Relaxed surfaces of InAlAu2Te4 (I222)

Miller indices refer to the conventional cell with roughly a = 7.2 Å, b = 10.2 Å, c = 7.0 Å. A slab's termination, or an adsorbate's site, needn't be the most stable one. Unless it was free, the lattice is the bulk crystal's, which may come from another functional.

A (010) slab (3 Al, 6 Au, 3 In and 12 Te atoms), relaxed in r2SCAN:
24
Lattice="7.002 0 0 0 7.1505 0 0 0 27.7304" pbc="T T F"
Te 5.121 1.471 7.179
Te 1.881 5.68 7.179
In 0 0 8.702
Al 3.501 0 8.697
Au 1.926 3.592 8.727
Au 5.076 3.559 8.727
Te 1.881 1.469 10.227
Te 5.121 5.682 10.227
Te 5.383 2.107 12.341
Te 1.619 5.043 12.341
Au 1.57 0 13.865
Au 5.432 0 13.865
Al 0 3.575 13.865
In 3.501 3.575 13.865
Te 1.619 2.107 15.389
Te 5.383 5.043 15.389
Te 5.121 1.469 17.504
Te 1.881 5.682 17.504
In 0 0 19.029
Al 3.501 0 19.033
Au 1.926 3.559 19.003
Au 5.076 3.592 19.003
Te 1.881 1.471 20.551
Te 5.121 5.68 20.551
